Relaxed structures from a DFT study of AlCl3 adsorbed on bare tetragonal W2N(001), of the β-Mo2N type

They can include metastable forms and reference structures, such as a clean host or a free molecule. Learned potentials proposed many of the starting structures, and made any amorphous part.

A slab (1 Al, 3 Cl, 32 N and 64 W atoms), relaxed in r2SCAN+rVV10 with the first 48 atoms held:
100
Lattice="12.1025 0 0 0 12.1025 0 0 0 27" pbc="T T F"
W 3.026 0 5
W 9.077 0 5
W 0 3.026 5
W 6.051 3.026 5
W 3.026 6.051 5
W 9.077 6.051 5
W 0 9.077 5
W 6.051 9.077 5
N 4.538 1.513 5.143
N 10.59 1.513 5.143
N 1.513 4.538 5.143
N 7.564 4.538 5.143
N 4.538 7.564 5.143
N 10.59 7.564 5.143
N 1.513 10.59 5.143
N 7.564 10.59 5.143
W 0 0 5.286
W 6.051 0 5.286
W 3.026 3.026 5.286
W 9.077 3.026 5.286
W 0 6.051 5.286
W 6.051 6.051 5.286
W 3.026 9.077 5.286
W 9.077 9.077 5.286
W 1.513 1.513 6.96
W 7.564 1.513 6.96
W 4.538 4.538 6.96
W 10.59 4.538 6.96
W 1.513 7.564 6.96
W 7.564 7.564 6.96
W 4.538 10.59 6.96
W 10.59 10.59 6.96
N 3.026 0 7.103
N 9.077 0 7.103
N 0 3.026 7.103
N 6.051 3.026 7.103
N 3.026 6.051 7.103
N 9.077 6.051 7.103
N 0 9.077 7.103
N 6.051 9.077 7.103
W 4.538 1.513 7.246
W 10.59 1.513 7.246
W 1.513 4.538 7.246
W 7.564 4.538 7.246
W 4.538 7.564 7.246
W 10.59 7.564 7.246
W 1.513 10.59 7.246
W 7.564 10.59 7.246
N 1.513 1.515 9.048
N 4.539 10.588 9.047
W 0.02 0.015 9.111
N 7.546 1.504 9.072
W 3.008 3.001 9.121
W 9.066 3.025 9.149
N 4.53 4.521 9.072
N 10.583 4.539 9.083
W 12.099 6.064 9.148
N 1.52 7.571 9.07
N 7.564 7.557 9.082
W 3.039 9.096 9.106
W 9.089 9.073 9.148
N 10.597 10.597 9.071
W 6.025 12.084 9.126
W 6.049 6.04 9.15
W 6.07 3.044 9.341
W 12.101 3.034 9.349
W 3.022 6.045 9.332
W 9.084 6.059 9.35
W 12.062 9.037 9.329
W 6.061 9.077 9.349
W 3.007 12.084 9.345
W 9.071 12.099 9.332
W 4.549 1.527 11.039
W 10.567 1.499 10.961
W 7.57 4.543 10.97
W 1.53 4.552 10.969
W 4.523 7.545 10.96
W 10.593 7.568 10.99
W 1.54 10.612 11.018
W 7.58 10.605 10.969
W 1.508 1.458 11.139
W 7.642 1.553 11.073
W 10.611 4.522 11.085
W 4.581 4.621 11.073
W 1.47 7.522 11.075
W 7.548 7.585 11.084
W 10.551 10.548 11.075
W 4.492 10.594 11.139
N 3.013 9.016 11.249
N 3.017 3.097 11.25
N 6.126 12.095 11.257
N 12.038 12.086 11.256
N 9.096 3.062 11.398
N 12.077 6.042 11.388
N 6.088 6.072 11.398
N 9.069 9.052 11.388
Al 3.068 0.042 12.841
Cl 4.666 1.645 13.521
Cl 1.416 1.362 13.716
Cl 4.39 10.496 13.716

A slab (1 Al, 3 Cl, 32 N and 64 W atoms), relaxed in r2SCAN+rVV10 with the first 48 atoms held:
100
Lattice="12.1025 0 0 0 12.1025 0 0 0 27" pbc="T T F"
W 3.026 0 5
W 9.077 0 5
W 0 3.026 5
W 6.051 3.026 5
W 3.026 6.051 5
W 9.077 6.051 5
W 0 9.077 5
W 6.051 9.077 5
N 4.538 1.513 5.143
N 10.59 1.513 5.143
N 1.513 4.538 5.143
N 7.564 4.538 5.143
N 4.538 7.564 5.143
N 10.59 7.564 5.143
N 1.513 10.59 5.143
N 7.564 10.59 5.143
W 0 0 5.286
W 6.051 0 5.286
W 3.026 3.026 5.286
W 9.077 3.026 5.286
W 0 6.051 5.286
W 6.051 6.051 5.286
W 3.026 9.077 5.286
W 9.077 9.077 5.286
W 1.513 1.513 6.96
W 7.564 1.513 6.96
W 4.538 4.538 6.96
W 10.59 4.538 6.96
W 1.513 7.564 6.96
W 7.564 7.564 6.96
W 4.538 10.59 6.96
W 10.59 10.59 6.96
N 3.026 0 7.103
N 9.077 0 7.103
N 0 3.026 7.103
N 6.051 3.026 7.103
N 3.026 6.051 7.103
N 9.077 6.051 7.103
N 0 9.077 7.103
N 6.051 9.077 7.103
W 4.538 1.513 7.246
W 10.59 1.513 7.246
W 1.513 4.538 7.246
W 7.564 4.538 7.246
W 4.538 7.564 7.246
W 10.59 7.564 7.246
W 1.513 10.59 7.246
W 7.564 10.59 7.246
N 1.522 1.525 9.047
N 4.55 10.6 9.046
N 7.562 1.51 9.065
W 3.008 3.026 9.064
N 4.536 4.537 9.065
N 10.589 4.536 9.087
W 12.096 6.051 9.147
N 1.523 7.578 9.083
N 7.561 7.563 9.087
W 9.076 9.07 9.148
N 10.604 10.6 9.083
W 6.051 12.085 9.063
W 0.028 0.025 9.155
W 9.071 3.022 9.156
W 6.048 6.045 9.155
W 3.05 9.104 9.156
W 6.109 3.083 9.315
W 9.073 6.048 9.35
W 3.023 6.054 9.337
W 12.093 9.068 9.337
W 9.079 12.1 9.337
W 0.006 3.007 9.36
W 6.032 9.083 9.36
W 3.005 12.082 9.367
W 4.564 1.537 10.96
W 10.581 1.498 10.983
W 1.548 4.538 10.963
W 7.582 4.557 10.985
W 4.523 7.554 10.983
W 10.587 7.561 10.976
W 1.465 10.543 10.977
W 7.563 10.625 10.963
W 1.485 1.433 11.139
W 7.597 1.554 11.069
W 10.608 4.526 11.089
W 4.578 4.57 11.07
W 1.47 7.507 11.083
W 7.553 7.583 11.088
W 10.532 10.547 11.083
W 4.457 10.561 11.138
N 3.006 3.041 11.196
N 6.066 12.083 11.195
N 2.973 9.021 11.338
N 12.048 12.051 11.337
N 9.089 3.039 11.386
N 12.078 6.03 11.383
N 6.064 6.063 11.384
N 9.056 9.052 11.384
Al 4.072 1.046 13.481
Cl 1.756 1.277 13.623
Cl 4.301 10.833 13.623
Cl 4.763 1.736 15.367

A slab (1 Al, 3 Cl, 32 N and 64 W atoms), relaxed in r2SCAN+rVV10 with the first 48 atoms held:
100
Lattice="12.1025 0 0 0 12.1025 0 0 0 27" pbc="T T F"
W 3.026 0 5
W 9.077 0 5
W 0 3.026 5
W 6.051 3.026 5
W 3.026 6.051 5
W 9.077 6.051 5
W 0 9.077 5
W 6.051 9.077 5
N 4.538 1.513 5.143
N 10.59 1.513 5.143
N 1.513 4.538 5.143
N 7.564 4.538 5.143
N 4.538 7.564 5.143
N 10.59 7.564 5.143
N 1.513 10.59 5.143
N 7.564 10.59 5.143
W 0 0 5.286
W 6.051 0 5.286
W 3.026 3.026 5.286
W 9.077 3.026 5.286
W 0 6.051 5.286
W 6.051 6.051 5.286
W 3.026 9.077 5.286
W 9.077 9.077 5.286
W 1.513 1.513 6.96
W 7.564 1.513 6.96
W 4.538 4.538 6.96
W 10.59 4.538 6.96
W 1.513 7.564 6.96
W 7.564 7.564 6.96
W 4.538 10.59 6.96
W 10.59 10.59 6.96
N 3.026 0 7.103
N 9.077 0 7.103
N 0 3.026 7.103
N 6.051 3.026 7.103
N 3.026 6.051 7.103
N 9.077 6.051 7.103
N 0 9.077 7.103
N 6.051 9.077 7.103
W 4.538 1.513 7.246
W 10.59 1.513 7.246
W 1.513 4.538 7.246
W 7.564 4.538 7.246
W 4.538 7.564 7.246
W 10.59 7.564 7.246
W 1.513 10.59 7.246
W 7.564 10.59 7.246
W 0.003 6.065 8.96
N 1.515 1.512 9.064
N 7.571 1.522 9.09
W 3.039 3.01 9.052
N 4.529 4.524 9.058
N 10.606 4.549 9.077
N 1.485 7.555 9.068
N 7.555 7.554 9.077
N 4.522 10.574 9.085
N 10.596 10.594 9.087
W 6.062 12.099 9.142
W 0.008 0.006 9.158
W 9.102 3.037 9.177
W 6.031 6.024 9.161
W 2.994 9.048 9.172
W 9.096 9.08 9.154
W 12.025 2.97 9.326
W 3.049 6.075 9.328
W 9.072 6.061 9.335
W 6.078 9.106 9.327
W 3.026 12.098 9.339
W 9.079 0.011 9.353
W 6.049 3.042 9.351
W 0.017 9.091 9.367
W 1.532 4.552 10.935
W 4.517 1.511 10.956
W 10.578 1.495 11.002
W 7.54 4.536 10.961
N 0.026 6.043 11.024
W 10.581 7.46 10.972
W 4.573 7.585 10.979
W 1.515 10.618 10.987
W 7.564 10.593 10.98
W 1.458 1.498 11.069
W 7.529 1.524 11.089
W 10.466 4.513 11.117
W 4.554 4.663 11.134
W 1.675 7.635 11.138
W 7.574 7.653 11.071
W 4.59 10.644 11.082
W 10.583 10.583 11.091
N 3.066 2.986 11.182
N 6.129 6.109 11.35
N 6.079 0.015 11.388
N 9.03 2.977 11.412
N 9.092 9.101 11.378
N 3.112 9.175 11.364
N 12.084 12.092 11.397
Al 2.471 5.555 13.024
Cl 10.161 6.024 13.117
Cl 1.713 7.523 13.746
Cl 4.433 4.792 13.757

A slab (32 N and 64 W atoms), relaxed in r2SCAN+rVV10 with the first 48 atoms held:
96
Lattice="12.1025 0 0 0 12.1025 0 0 0 23" pbc="T T F"
W 3.026 0 5
W 9.077 0 5
W 0 3.026 5
W 6.051 3.026 5
W 3.026 6.051 5
W 9.077 6.051 5
W 0 9.077 5
W 6.051 9.077 5
N 4.538 1.513 5.143
N 10.59 1.513 5.143
N 1.513 4.538 5.143
N 7.564 4.538 5.143
N 4.538 7.564 5.143
N 10.59 7.564 5.143
N 1.513 10.59 5.143
N 7.564 10.59 5.143
W 0 0 5.286
W 6.051 0 5.286
W 3.026 3.026 5.286
W 9.077 3.026 5.286
W 0 6.051 5.286
W 6.051 6.051 5.286
W 3.026 9.077 5.286
W 9.077 9.077 5.286
W 1.513 1.513 6.96
W 7.564 1.513 6.96
W 4.538 4.538 6.96
W 10.59 4.538 6.96
W 1.513 7.564 6.96
W 7.564 7.564 6.96
W 4.538 10.59 6.96
W 10.59 10.59 6.96
N 3.026 0 7.103
N 9.077 0 7.103
N 0 3.026 7.103
N 6.051 3.026 7.103
N 3.026 6.051 7.103
N 9.077 6.051 7.103
N 0 9.077 7.103
N 6.051 9.077 7.103
W 4.538 1.513 7.246
W 10.59 1.513 7.246
W 1.513 4.538 7.246
W 7.564 4.538 7.246
W 4.538 7.564 7.246
W 10.59 7.564 7.246
W 1.513 10.59 7.246
W 7.564 10.59 7.246
W 0 -0.001 9.144
W 6.051 0 9.143
N 1.513 1.513 9.076
N 7.564 1.513 9.076
W 3.025 3.026 9.143
W 9.077 3.026 9.143
N 4.538 4.539 9.076
N 10.59 4.539 9.076
W 0 6.053 9.144
W 6.051 6.052 9.143
N 1.513 7.565 9.076
N 7.564 7.564 9.076
W 3.025 9.078 9.143
W 9.078 9.077 9.143
N 4.538 10.59 9.076
N 10.59 10.589 9.076
W 9.076 0.001 9.345
W 0 3.026 9.345
W 6.051 3.026 9.344
W 3.026 6.051 9.345
W 9.079 6.054 9.345
W 0 9.077 9.347
W 6.051 9.077 9.344
W 3.023 12.1 9.345
W 4.537 1.513 10.983
W 10.589 1.514 10.984
W 1.513 4.538 10.984
W 7.565 4.538 10.983
W 4.538 7.565 10.984
W 10.589 7.565 10.986
W 1.513 10.589 10.986
W 7.564 10.589 10.984
W 1.512 1.512 11.083
W 7.561 1.514 11.083
W 4.54 4.538 11.083
W 10.59 4.539 11.083
W 1.513 7.561 11.083
W 7.563 7.564 11.083
W 4.538 10.589 11.083
W 10.588 10.593 11.083
N -0.001 0 11.356
N 6.05 0 11.355
N 3.025 3.026 11.355
N 9.076 3.026 11.354
N 0 6.051 11.356
N 6.051 6.052 11.355
N 3.025 9.076 11.356
N 9.077 9.077 11.355

A slab (1 Al, 3 Cl, 32 N and 64 W atoms), relaxed in rev-vdW-DF2 with the first 48 atoms held:
100
Lattice="12.1522 0 0 0 12.1522 0 0 0 27.1107" pbc="T T F"
W 3.038 0 5.021
W 9.114 0 5.021
W 0 3.038 5.021
W 6.076 3.038 5.021
W 3.038 6.076 5.021
W 9.114 6.076 5.021
W 0 9.114 5.021
W 6.076 9.114 5.021
N 4.557 1.519 5.164
N 10.633 1.519 5.164
N 1.519 4.557 5.164
N 7.595 4.557 5.164
N 4.557 7.595 5.164
N 10.633 7.595 5.164
N 1.519 10.633 5.164
N 7.595 10.633 5.164
W 0 0 5.308
W 6.076 0 5.308
W 3.038 3.038 5.308
W 9.114 3.038 5.308
W 0 6.076 5.308
W 6.076 6.076 5.308
W 3.038 9.114 5.308
W 9.114 9.114 5.308
W 1.519 1.519 6.989
W 7.595 1.519 6.989
W 4.557 4.557 6.989
W 10.633 4.557 6.989
W 1.519 7.595 6.989
W 7.595 7.595 6.989
W 4.557 10.633 6.989
W 10.633 10.633 6.989
N 3.038 0 7.132
N 9.114 0 7.132
N 0 3.038 7.132
N 6.076 3.038 7.132
N 3.038 6.076 7.132
N 9.114 6.076 7.132
N 0 9.114 7.132
N 6.076 9.114 7.132
W 4.557 1.519 7.276
W 10.633 1.519 7.276
W 1.519 4.557 7.276
W 7.595 4.557 7.276
W 4.557 7.595 7.276
W 10.633 7.595 7.276
W 1.519 10.633 7.276
W 7.595 10.633 7.276
N 1.533 1.527 9.12
N 7.594 1.52 9.11
N 4.553 4.561 9.082
N 10.624 4.556 9.113
N 1.519 7.594 9.124
N 7.588 7.581 9.119
N 4.558 10.642 9.113
N 10.639 10.627 9.121
W 0.013 0.001 9.184
W 6.095 0.018 9.169
W 3.062 3.049 9.167
W 9.096 3.019 9.168
W 6.065 6.052 9.167
W 12.151 6.076 9.184
W 3.038 9.115 9.184
W 9.113 9.101 9.184
W 12.144 3.034 9.376
W 6.06 3.054 9.372
W 3.037 6.077 9.394
W 9.126 6.087 9.386
W 0 9.114 9.389
W 6.08 9.123 9.376
W 3.027 12.141 9.387
W 9.12 12.146 9.379
W 10.629 1.521 11.038
W 1.499 4.544 11.027
W 4.57 7.615 11.027
W 10.64 7.597 11.034
W 1.518 10.626 11.034
W 7.593 10.637 11.038
W 1.443 1.481 11.131
W 4.541 1.502 11.096
W 7.612 4.573 11.096
W 10.688 4.578 11.124
W 1.53 7.584 11.137
W 7.632 7.671 11.131
W 4.536 10.578 11.124
W 10.62 10.647 11.134
W 7.536 1.578 11.176
W 4.579 4.535 11.192
N 2.972 3.033 11.303
N 9.172 3.029 11.315
N 6.08 6.142 11.303
N 6.086 12.094 11.316
N 0.006 6.095 11.424
N 3.019 9.109 11.424
N 9.146 9.13 11.426
N 12.136 12.12 11.426
Al 6.12 2.994 12.966
Cl 4.471 1.349 13.61
Cl 7.765 4.644 13.61
Cl 4.52 4.594 13.679

A slab (1 Al, 3 Cl, 32 N and 64 W atoms), relaxed in vdW-DF2 with the first 48 atoms held:
100
Lattice="12.4571 0 0 0 12.4571 0 0 0 27.7911" pbc="T T F"
W 3.115 0 5.146
W 9.343 0 5.146
W 0 3.115 5.146
W 6.228 3.115 5.146
W 3.115 6.228 5.146
W 9.343 6.228 5.146
W 0 9.343 5.146
W 6.228 9.343 5.146
N 4.671 1.557 5.294
N 10.9 1.557 5.294
N 1.557 4.671 5.294
N 7.786 4.671 5.294
N 4.671 7.786 5.294
N 10.9 7.786 5.294
N 1.557 10.9 5.294
N 7.786 10.9 5.294
W 0 0 5.441
W 6.228 0 5.441
W 3.115 3.115 5.441
W 9.343 3.115 5.441
W 0 6.228 5.441
W 6.228 6.228 5.441
W 3.115 9.343 5.441
W 9.343 9.343 5.441
W 1.557 1.557 7.164
W 7.786 1.557 7.164
W 4.671 4.671 7.164
W 10.9 4.671 7.164
W 1.557 7.786 7.164
W 7.786 7.786 7.164
W 4.671 10.9 7.164
W 10.9 10.9 7.164
N 3.115 0 7.311
N 9.343 0 7.311
N 0 3.115 7.311
N 6.228 3.115 7.311
N 3.115 6.228 7.311
N 9.343 6.228 7.311
N 0 9.343 7.311
N 6.228 9.343 7.311
W 4.671 1.557 7.458
W 10.9 1.557 7.458
W 1.557 4.671 7.458
W 7.786 4.671 7.458
W 4.671 7.786 7.458
W 10.9 7.786 7.458
W 1.557 10.9 7.458
W 7.786 10.9 7.458
W 6.233 6.205 9.197
W 6.214 12.454 9.27
N 7.765 1.518 9.4
N 1.574 1.564 9.362
W 3.13 3.13 9.445
W 9.326 3.124 9.434
N 4.694 4.686 9.353
N 10.878 4.671 9.356
W 0.003 6.241 9.379
N 1.559 7.786 9.362
N 7.759 7.765 9.392
W 9.343 9.329 9.433
W 3.096 9.363 9.405
N 4.671 10.913 9.353
N 10.901 10.889 9.363
W -0.001 12.453 9.371
W 0.005 3.121 9.647
W 9.348 0.023 9.679
W 6.21 3.097 9.663
W 3.068 6.167 9.665
W 9.373 6.272 9.676
W 6.257 9.348 9.663
W 12.449 9.333 9.675
W 3.069 12.404 9.671
W 10.957 1.51 11.329
W 1.492 4.709 11.329
N 6.151 6.254 11.344
W 4.696 7.72 11.25
W 10.977 7.762 11.321
W 1.508 10.934 11.328
W 7.704 10.948 11.313
W 4.745 1.428 11.362
W 1.536 1.551 11.424
W 10.945 4.648 11.418
W 7.712 4.824 11.354
W 1.627 7.781 11.431
W 4.558 10.688 11.424
W 10.864 10.92 11.432
N 6.235 12.39 11.448
W 7.943 1.855 11.51
W 4.561 4.489 11.486
W 7.966 7.934 11.486
N 2.963 3.069 11.693
N 9.519 3.185 11.73
N 0.004 6.262 11.694
N 0.005 12.433 11.705
N 3.045 9.287 11.764
N 9.435 9.423 11.756
Al 6.23 2.961 13.241
Cl 8.19 6.493 13.562
Cl 4.74 1.242 13.972
Cl 4.846 4.649 14.085

A slab (32 N and 64 W atoms), relaxed in rev-vdW-DF2 with the first 48 atoms held:
96
Lattice="12.1522 0 0 0 12.1522 0 0 0 27.1107" pbc="T T F"
W 3.038 0 5.021
W 9.114 0 5.021
W 0 3.038 5.021
W 6.076 3.038 5.021
W 3.038 6.076 5.021
W 9.114 6.076 5.021
W 0 9.114 5.021
W 6.076 9.114 5.021
N 4.557 1.519 5.164
N 10.633 1.519 5.164
N 1.519 4.557 5.164
N 7.595 4.557 5.164
N 4.557 7.595 5.164
N 10.633 7.595 5.164
N 1.519 10.633 5.164
N 7.595 10.633 5.164
W 0 0 5.308
W 6.076 0 5.308
W 3.038 3.038 5.308
W 9.114 3.038 5.308
W 0 6.076 5.308
W 6.076 6.076 5.308
W 3.038 9.114 5.308
W 9.114 9.114 5.308
W 1.519 1.519 6.989
W 7.595 1.519 6.989
W 4.557 4.557 6.989
W 10.633 4.557 6.989
W 1.519 7.595 6.989
W 7.595 7.595 6.989
W 4.557 10.633 6.989
W 10.633 10.633 6.989
N 3.038 0 7.132
N 9.114 0 7.132
N 0 3.038 7.132
N 6.076 3.038 7.132
N 3.038 6.076 7.132
N 9.114 6.076 7.132
N 0 9.114 7.132
N 6.076 9.114 7.132
W 4.557 1.519 7.276
W 10.633 1.519 7.276
W 1.519 4.557 7.276
W 7.595 4.557 7.276
W 4.557 7.595 7.276
W 10.633 7.595 7.276
W 1.519 10.633 7.276
W 7.595 10.633 7.276
N 1.519 1.52 9.12
N 7.595 1.519 9.12
N 4.557 4.558 9.12
N 10.633 4.558 9.12
N 1.519 7.596 9.12
N 7.595 7.595 9.12
N 4.557 10.634 9.12
N 10.633 10.633 9.12
W 0 0 9.183
W 6.076 0 9.183
W 3.038 3.038 9.183
W 9.114 3.038 9.183
W 0 6.076 9.183
W 6.076 6.076 9.183
W 3.038 9.114 9.183
W 9.114 9.114 9.183
W 3.038 0 9.389
W 9.114 0 9.389
W -0.001 3.038 9.389
W 6.076 3.039 9.389
W 3.038 6.076 9.389
W 9.114 6.077 9.389
W 0 9.115 9.389
W 6.076 9.115 9.389
W 4.557 1.519 11.047
W 10.633 1.519 11.047
W 1.518 4.558 11.046
W 7.594 4.558 11.047
W 4.558 7.595 11.046
W 10.633 7.595 11.046
W 1.518 10.634 11.047
W 7.594 10.634 11.047
W 1.519 1.52 11.138
W 7.596 1.52 11.138
W 4.556 4.556 11.138
W 10.632 4.557 11.138
W 1.52 7.595 11.138
W 7.596 7.596 11.138
W 4.556 10.632 11.138
W 10.633 10.633 11.138
N -0.001 0 11.395
N 6.076 0 11.395
N 3.037 3.038 11.396
N 9.114 3.039 11.395
N 0 6.076 11.395
N 6.076 6.077 11.394
N 3.038 9.114 11.396
N 9.114 9.115 11.395

A slab (32 N and 64 W atoms), relaxed in vdW-DF2 with the first 48 atoms held:
96
Lattice="12.4571 0 0 0 12.4571 0 0 0 27.7911" pbc="T T F"
W 3.115 0 5.146
W 9.343 0 5.146
W 0 3.115 5.146
W 6.228 3.115 5.146
W 3.115 6.228 5.146
W 9.343 6.228 5.146
W 0 9.343 5.146
W 6.228 9.343 5.146
N 4.671 1.557 5.294
N 10.9 1.557 5.294
N 1.557 4.671 5.294
N 7.786 4.671 5.294
N 4.671 7.786 5.294
N 10.9 7.786 5.294
N 1.557 10.9 5.294
N 7.786 10.9 5.294
W 0 0 5.441
W 6.228 0 5.441
W 3.115 3.115 5.441
W 9.343 3.115 5.441
W 0 6.228 5.441
W 6.228 6.228 5.441
W 3.115 9.343 5.441
W 9.343 9.343 5.441
W 1.557 1.557 7.164
W 7.786 1.557 7.164
W 4.671 4.671 7.164
W 10.9 4.671 7.164
W 1.557 7.786 7.164
W 7.786 7.786 7.164
W 4.671 10.9 7.164
W 10.9 10.9 7.164
N 3.115 0 7.311
N 9.343 0 7.311
N 0 3.115 7.311
N 6.228 3.115 7.311
N 3.115 6.228 7.311
N 9.343 6.228 7.311
N 0 9.343 7.311
N 6.228 9.343 7.311
W 4.671 1.557 7.458
W 10.9 1.557 7.458
W 1.557 4.671 7.458
W 7.786 4.671 7.458
W 4.671 7.786 7.458
W 10.9 7.786 7.458
W 1.557 10.9 7.458
W 7.786 10.9 7.458
W 0 0 9.408
W 6.229 0 9.407
N 1.557 1.558 9.358
N 7.785 1.558 9.358
W 3.114 3.115 9.408
W 9.343 3.115 9.408
N 4.671 4.672 9.358
N 10.9 4.672 9.358
W 0 6.229 9.407
W 6.229 6.229 9.407
N 1.557 7.786 9.358
N 7.785 7.786 9.358
W 3.114 9.343 9.408
W 9.343 9.343 9.408
N 4.671 10.901 9.358
N 10.9 10.9 9.358
W 3.114 0 9.675
W 9.343 0.001 9.675
W -0.001 3.115 9.675
W 6.228 3.115 9.675
W 3.114 6.229 9.675
W 9.343 6.229 9.675
W 0 9.344 9.675
W 6.229 9.344 9.675
W 4.672 1.557 11.34
W 10.9 1.557 11.34
W 1.556 4.673 11.34
W 7.785 4.673 11.34
W 4.672 7.785 11.34
W 10.9 7.786 11.34
W 1.556 10.901 11.34
W 7.785 10.901 11.34
W 1.557 1.558 11.436
W 7.786 1.558 11.435
W 4.67 4.67 11.435
W 10.899 4.671 11.435
W 1.558 7.786 11.436
W 7.787 7.787 11.435
W 4.67 10.899 11.435
W 10.899 10.9 11.436
N -0.001 0 11.683
N 6.228 0 11.682
N 3.114 3.115 11.684
N 9.342 3.115 11.683
N 0 6.229 11.683
N 6.228 6.229 11.682
N 3.114 9.343 11.684
N 9.343 9.344 11.683

A slab (1 Al, 3 Cl, 32 N and 64 W atoms), relaxed in rev-vdW-DF2 with the first 48 atoms held:
100
Lattice="12.1522 0 0 0 12.1522 0 0 0 27.1107" pbc="T T F"
W 3.038 0 5.021
W 9.114 0 5.021
W 0 3.038 5.021
W 6.076 3.038 5.021
W 3.038 6.076 5.021
W 9.114 6.076 5.021
W 0 9.114 5.021
W 6.076 9.114 5.021
N 4.557 1.519 5.164
N 10.633 1.519 5.164
N 1.519 4.557 5.164
N 7.595 4.557 5.164
N 4.557 7.595 5.164
N 10.633 7.595 5.164
N 1.519 10.633 5.164
N 7.595 10.633 5.164
W 0 0 5.308
W 6.076 0 5.308
W 3.038 3.038 5.308
W 9.114 3.038 5.308
W 0 6.076 5.308
W 6.076 6.076 5.308
W 3.038 9.114 5.308
W 9.114 9.114 5.308
W 1.519 1.519 6.989
W 7.595 1.519 6.989
W 4.557 4.557 6.989
W 10.633 4.557 6.989
W 1.519 7.595 6.989
W 7.595 7.595 6.989
W 4.557 10.633 6.989
W 10.633 10.633 6.989
N 3.038 0 7.132
N 9.114 0 7.132
N 0 3.038 7.132
N 6.076 3.038 7.132
N 3.038 6.076 7.132
N 9.114 6.076 7.132
N 0 9.114 7.132
N 6.076 9.114 7.132
W 4.557 1.519 7.276
W 10.633 1.519 7.276
W 1.519 4.557 7.276
W 7.595 4.557 7.276
W 4.557 7.595 7.276
W 10.633 7.595 7.276
W 1.519 10.633 7.276
W 7.595 10.633 7.276
N 1.526 1.536 9.114
N 7.604 1.516 9.125
W 3.059 3.058 9.066
N 4.561 4.541 9.108
N 10.646 4.561 9.116
N 1.522 7.594 9.082
N 7.587 7.587 9.118
N 4.554 10.629 9.113
N 10.637 10.636 9.128
W 0.009 0.021 9.207
W 6.073 0.008 9.197
W 9.124 3.04 9.184
W 0.009 6.091 9.168
W 6.058 6.06 9.183
W 3.031 9.099 9.164
W 9.105 9.118 9.177
W 9.12 -0.001 9.393
W 6.092 3.04 9.388
W 12.138 3.004 9.388
W 3.041 6.098 9.37
W 9.114 6.072 9.377
W 6.092 9.133 9.375
W 12.147 9.11 9.385
W 3.041 12.148 9.377
W 4.468 1.506 11.049
W 10.617 1.513 11.05
W 7.615 4.544 11.043
W 10.607 7.591 11.027
W 1.518 10.598 11.008
W 7.598 10.625 11.042
W 7.584 1.517 11.139
N 3.036 3.05 11.133
W 1.529 4.537 11.064
W 10.591 4.519 11.128
W 4.531 7.585 11.079
W 7.63 7.622 11.129
W 10.645 10.608 11.139
W 4.625 10.65 11.123
W 1.506 1.374 11.168
W 4.623 4.703 11.167
W 1.541 7.575 11.184
N 12.078 6.09 11.311
N 3.053 9.167 11.321
N 6.097 0.008 11.419
N 9.105 3.008 11.428
N 6.175 6.115 11.368
N 9.114 9.136 11.419
N 12.108 12.108 11.441
Al 3.032 6.026 12.898
Cl 2.961 1.003 13.174
Cl 1.521 4.39 13.578
Cl 1.607 7.683 13.718

A slab (1 Al, 3 Cl, 32 N and 64 W atoms), relaxed in vdW-DF2 with the first 48 atoms held:
100
Lattice="12.4571 0 0 0 12.4571 0 0 0 27.7911" pbc="T T F"
W 3.115 0 5.146
W 9.343 0 5.146
W 0 3.115 5.146
W 6.228 3.115 5.146
W 3.115 6.228 5.146
W 9.343 6.228 5.146
W 0 9.343 5.146
W 6.228 9.343 5.146
N 4.671 1.557 5.294
N 10.9 1.557 5.294
N 1.557 4.671 5.294
N 7.786 4.671 5.294
N 4.671 7.786 5.294
N 10.9 7.786 5.294
N 1.557 10.9 5.294
N 7.786 10.9 5.294
W 0 0 5.441
W 6.228 0 5.441
W 3.115 3.115 5.441
W 9.343 3.115 5.441
W 0 6.228 5.441
W 6.228 6.228 5.441
W 3.115 9.343 5.441
W 9.343 9.343 5.441
W 1.557 1.557 7.164
W 7.786 1.557 7.164
W 4.671 4.671 7.164
W 10.9 4.671 7.164
W 1.557 7.786 7.164
W 7.786 7.786 7.164
W 4.671 10.9 7.164
W 10.9 10.9 7.164
N 3.115 0 7.311
N 9.343 0 7.311
N 0 3.115 7.311
N 6.228 3.115 7.311
N 3.115 6.228 7.311
N 9.343 6.228 7.311
N 0 9.343 7.311
N 6.228 9.343 7.311
W 4.671 1.557 7.458
W 10.9 1.557 7.458
W 1.557 4.671 7.458
W 7.786 4.671 7.458
W 4.671 7.786 7.458
W 10.9 7.786 7.458
W 1.557 10.9 7.458
W 7.786 10.9 7.458
W 3.121 3.13 9.246
N 1.582 7.804 9.347
W 3.143 9.367 9.283
W 12.455 0.009 9.42
N 7.794 1.547 9.357
N 1.571 1.588 9.376
W 9.351 3.099 9.377
N 4.661 4.644 9.378
N 10.922 4.672 9.364
W 0.006 6.247 9.435
W 6.215 6.224 9.418
N 7.77 7.778 9.354
W 9.329 9.341 9.372
N 4.661 10.9 9.354
N 10.899 10.9 9.362
W 6.228 12.437 9.411
W 9.35 6.223 9.648
W 3.076 0.007 9.694
W 12.429 3.044 9.691
W 6.232 3.112 9.668
W 3.121 6.253 9.652
W 12.428 9.309 9.668
W 6.258 9.383 9.668
W 9.33 12.445 9.673
W 4.617 1.648 11.288
W 10.838 1.584 11.328
W 7.845 4.62 11.324
W 4.571 7.838 11.35
W 10.825 7.815 11.317
W 1.603 10.792 11.286
W 7.817 10.863 11.338
W 7.718 1.546 11.429
N 3.129 3.079 11.409
W 1.643 4.58 11.351
W 10.886 4.663 11.426
W 7.808 7.779 11.42
W 10.906 10.866 11.427
W 4.8 11.034 11.43
W 1.401 1.307 11.524
W 4.827 4.916 11.485
W 1.452 7.62 11.478
N 3.108 9.366 11.477
N 9.335 3.076 11.69
N 12.31 6.201 11.676
N 6.382 6.293 11.697
N 9.322 9.359 11.704
N 12.336 12.342 11.716
N 6.273 0.042 11.753
Al 3.12 6.199 13.214
Cl 1.957 1.045 13.851
Cl 1.702 4.505 13.965
Cl 1.649 7.872 14.069
